Relaxed surfaces of HgMoO4 (I41/a)

Miller indices refer to the conventional cell with roughly a = 5.2 Å, c = 11.6 Å. A slab's termination, or an adsorbate's site, needn't be the most stable one. Unless it was free, the lattice is the bulk crystal's, which may come from another functional.

A (112) slab (6 Hg, 6 Mo and 24 O atoms), relaxed in r2SCAN+U with the first 14 atoms held:
36
Lattice="6.7665 0 0 0 7.4246 0 0 0 24.2935" pbc="T T F"
O 6.4 4.321 9.141
O 5.097 6.816 9.543
O 2.394 4.238 10.09
O 4.655 2.465 10.216
O 2.044 1.33 10.623
Hg 6.421 0.928 10.894
Mo 3.038 2.784 10.894
Mo 6.421 4.64 10.894
Hg 3.038 6.496 10.894
O 0.649 6.094 11.165
O 4.805 4.959 11.572
O 0.299 3.187 11.698
O 4.363 0.609 12.245
O 3.06 3.103 12.647
O 1.576 0.766 5.982
O 4.61 0.248 6.886
O 0.122 6.095 7.222
O 4.202 4.866 7.429
Mo 1.666 1.007 7.644
Hg 4.977 2.668 7.832
Hg 1.835 4.761 7.823
Mo 5.214 6.337 7.797
O 2.683 2.531 7.859
O 0.021 1.466 8.279
O 2.364 7.002 8.491
O 0.329 0.421 13.298
O 2.67 5.957 13.509
O 0.008 4.892 13.929
Mo 4.246 1.088 13.991
Hg 0.858 2.663 13.966
Hg 4.482 4.758 13.956
Mo 1.025 6.415 14.143
O 5.259 2.557 14.359
O 2.572 1.333 14.567
O 4.849 7.176 14.903
O 1.115 6.658 15.806

A (112) slab with H2O added as an adsorbate (2 H, 6 Hg, 6 Mo and 25 O atoms), relaxed in r2SCAN+U with the first 11 atoms held:
39
Lattice="6.7665 0 0 0 7.4246 0 0 0 24.2935" pbc="T T F"
O 1.576 0.766 5.985
O 4.61 0.248 6.889
O 0.122 6.095 7.225
O 4.202 4.866 7.432
Mo 1.666 1.007 7.647
Hg 4.977 2.668 7.835
Hg 1.835 4.761 7.826
Mo 5.214 6.337 7.8
O 2.683 2.531 7.862
O 0.021 1.466 8.282
O 2.364 7.002 8.494
O 6.343 4.354 9.154
O 5.12 6.823 9.544
O 2.38 4.26 10.101
O 4.589 2.452 10.251
O 1.954 1.358 10.587
Hg 6.361 0.894 10.937
Mo 2.978 2.791 10.914
Mo 6.386 4.654 10.896
Hg 3.024 6.575 10.862
O 0.645 6.087 11.221
O 4.771 4.985 11.569
O 0.229 3.164 11.662
O 4.272 0.668 12.295
O 3.009 3.124 12.656
O 0.249 0.468 13.306
O 2.596 6.075 13.325
O 6.733 4.897 13.809
Mo 4.186 1.137 14.037
Hg 0.817 2.698 13.963
Hg 4.387 4.725 13.962
Mo 0.977 6.409 14.016
O 5.245 2.564 14.371
O 2.528 1.43 14.639
O 4.8 7.242 14.976
O 1.221 6.51 15.703
O 3.642 5.106 16.199
H 2.733 5.468 16.165
H 4.178 5.915 16.272

A (112) slab with H2O added as an adsorbate (2 H, 6 Hg, 6 Mo and 25 O atoms), relaxed in r2SCAN+U with the first 11 atoms held:
39
Lattice="6.7665 0 0 0 7.4246 0 0 0 24.2935" pbc="T T F"
O 1.576 0.766 5.985
O 4.61 0.248 6.889
O 0.122 6.095 7.225
O 4.202 4.866 7.432
Mo 1.666 1.007 7.647
Hg 4.977 2.668 7.835
Hg 1.835 4.761 7.826
Mo 5.214 6.337 7.8
O 2.683 2.531 7.862
O 0.021 1.466 8.282
O 2.364 7.002 8.494
O 6.359 4.329 9.168
O 5.138 6.812 9.542
O 2.379 4.275 10.109
O 4.579 2.449 10.272
O 1.906 1.391 10.563
Hg 6.34 0.907 10.947
Mo 2.957 2.794 10.917
Mo 6.379 4.688 10.899
Hg 2.991 6.577 10.864
O 0.663 6.102 11.208
O 4.76 5.02 11.553
O 0.211 3.233 11.749
O 4.218 0.604 12.247
O 2.956 3.103 12.66
O 0.236 0.494 13.26
O 2.528 5.953 13.634
Mo 4.153 1.091 14.004
Hg 0.777 2.777 13.965
Hg 4.362 4.798 13.967
O 6.629 5.035 13.98
Mo 0.9 6.525 14.19
O 5.066 2.613 14.41
O 2.491 1.233 14.554
O 4.828 7.218 14.931
O 0.906 6.864 15.859
H 0.743 1.295 16.275
O 0.49 2.242 16.251
H 6.29 2.245 16.294

A (112) slab with NH3 added as an adsorbate (3 H, 6 Hg, 6 Mo, 1 N and 24 O atoms), relaxed in r2SCAN+U with the first 11 atoms held:
40
Lattice="6.7665 0 0 0 7.4246 0 0 0 24.2935" pbc="T T F"
O 1.576 0.766 5.985
O 4.61 0.248 6.889
O 0.122 6.095 7.225
O 4.202 4.866 7.432
Mo 1.666 1.007 7.647
Hg 4.977 2.668 7.835
Hg 1.835 4.761 7.826
Mo 5.214 6.337 7.8
O 2.683 2.531 7.862
O 0.021 1.466 8.282
O 2.364 7.002 8.494
O 6.339 4.366 9.16
O 5.11 6.81 9.55
O 2.406 4.291 10.082
O 4.596 2.48 10.245
O 1.965 1.358 10.576
Hg 6.392 0.904 10.938
Mo 2.98 2.807 10.892
Mo 6.427 4.666 10.899
Hg 3.063 6.602 10.858
O 0.674 6.103 11.195
O 0.293 3.177 11.637
O 4.834 4.991 11.66
O 4.408 0.691 12.289
O 3.02 3.147 12.624
O 2.669 6.197 13.243
O 0.317 0.473 13.353
O 0.141 4.871 13.808
Hg 0.939 2.672 13.936
Hg 4.505 4.745 13.902
Mo 1.086 6.417 14.025
Mo 4.337 1.079 14.059
O 5.404 2.473 14.442
O 2.709 1.482 14.69
O 4.887 7.145 14.982
O 1.397 6.491 15.706
N 3.785 4.703 16.02
H 2.944 5.279 16.107
H 3.622 3.759 16.349
H 4.519 5.144 16.562

A (112) slab with NH3 added as an adsorbate (3 H, 6 Hg, 6 Mo, 1 N and 24 O atoms), relaxed in r2SCAN+U with the first 11 atoms held:
40
Lattice="6.7665 0 0 0 7.4246 0 0 0 24.2935" pbc="T T F"
O 1.576 0.766 5.985
O 4.61 0.248 6.889
O 0.122 6.095 7.225
O 4.202 4.866 7.432
Mo 1.666 1.007 7.647
Hg 4.977 2.668 7.835
Hg 1.835 4.761 7.826
Mo 5.214 6.337 7.8
O 2.683 2.531 7.862
O 0.021 1.466 8.282
O 2.364 7.002 8.494
O 6.335 4.365 9.157
O 5.113 6.813 9.55
O 2.4 4.287 10.084
O 4.596 2.482 10.247
O 1.958 1.364 10.573
Hg 6.374 0.904 10.944
Mo 2.978 2.806 10.895
Mo 6.406 4.664 10.897
Hg 3.049 6.602 10.857
O 0.659 6.095 11.202
O 0.269 3.178 11.643
O 4.809 4.996 11.647
O 4.358 0.693 12.282
O 3.012 3.146 12.627
O 0.277 0.478 13.337
O 2.635 6.201 13.257
O 0.099 4.877 13.812
Hg 0.906 2.684 13.947
Hg 4.476 4.754 13.9
Mo 1.045 6.425 14.019
Mo 4.284 1.09 14.051
O 5.363 2.475 14.427
O 2.658 1.5 14.694
O 4.832 7.157 14.973
O 1.341 6.515 15.703
N 3.704 4.683 16.008
H 2.908 5.319 16.094
H 3.45 3.744 16.294
H 4.455 5.03 16.592

A (112) slab with NH3 added as an adsorbate (3 H, 6 Hg, 6 Mo, 1 N and 24 O atoms), relaxed in r2SCAN+U with the first 11 atoms held:
40
Lattice="6.7665 0 0 0 7.4246 0 0 0 24.2935" pbc="T T F"
O 1.576 0.766 5.985
O 4.61 0.248 6.889
O 0.122 6.095 7.225
O 4.202 4.866 7.432
Mo 1.666 1.007 7.647
Hg 4.977 2.668 7.835
Hg 1.835 4.761 7.826
Mo 5.214 6.337 7.8
O 2.683 2.531 7.862
O 0.021 1.466 8.282
O 2.364 7.002 8.494
O 6.376 4.327 9.192
O 5.127 6.816 9.537
O 2.372 4.268 10.12
O 4.576 2.417 10.259
O 1.921 1.382 10.561
Mo 2.965 2.786 10.914
Mo 6.4 4.698 10.915
Hg 3.008 6.589 10.86
Hg 6.338 0.918 10.95
O 0.653 6.151 11.177
O 4.747 4.979 11.496
O 0.236 3.219 11.744
O 4.261 0.583 12.296
O 2.978 3.057 12.668
O 0.267 0.599 13.295
O 2.518 5.929 13.467
O 6.563 5.157 13.702
Hg 0.791 2.769 13.922
Hg 4.333 4.737 13.896
Mo 4.198 1.036 14.059
Mo 0.917 6.515 14.086
O 5.047 2.596 14.499
O 2.542 1.117 14.628
O 4.886 7.14 14.949
O 0.975 6.504 15.793
N 0.925 3.413 16.072
H 1.003 4.425 16.187
H 1.691 2.935 16.531
H 0.05 3.101 16.476

A (112) slab (6 Hg, 6 Mo and 24 O atoms), relaxed in r2SCAN+U with the first 11 atoms held:
36
Lattice="6.7665 0 0 0 7.4246 0 0 0 24.2935" pbc="T T F"
O 1.576 0.766 5.985
O 4.61 0.248 6.889
O 0.122 6.095 7.225
O 4.202 4.866 7.432
Mo 1.666 1.007 7.647
Hg 4.977 2.668 7.835
Hg 1.835 4.761 7.826
Mo 5.214 6.337 7.8
O 2.683 2.531 7.862
O 0.021 1.466 8.282
O 2.364 7.002 8.494
O 6.347 4.339 9.151
O 5.136 6.824 9.543
O 2.374 4.25 10.105
O 4.581 2.43 10.269
O 1.906 1.371 10.576
Mo 2.959 2.778 10.922
Mo 6.363 4.67 10.888
Hg 2.979 6.57 10.859
Hg 6.328 0.895 10.956
O 0.652 6.076 11.228
O 4.741 5.026 11.534
O 0.179 3.202 11.71
O 4.113 0.659 12.306
O 2.973 3.121 12.655
O 0.178 0.452 13.273
O 2.518 5.979 13.587
Hg 4.335 4.836 13.943
O 6.595 4.938 13.942
Mo 4.033 1.193 14.034
Hg 0.665 2.713 14.012
Mo 0.859 6.452 14.149
O 5.1 2.633 14.375
O 2.364 1.453 14.643
O 4.65 7.302 14.953
O 0.899 6.732 15.806
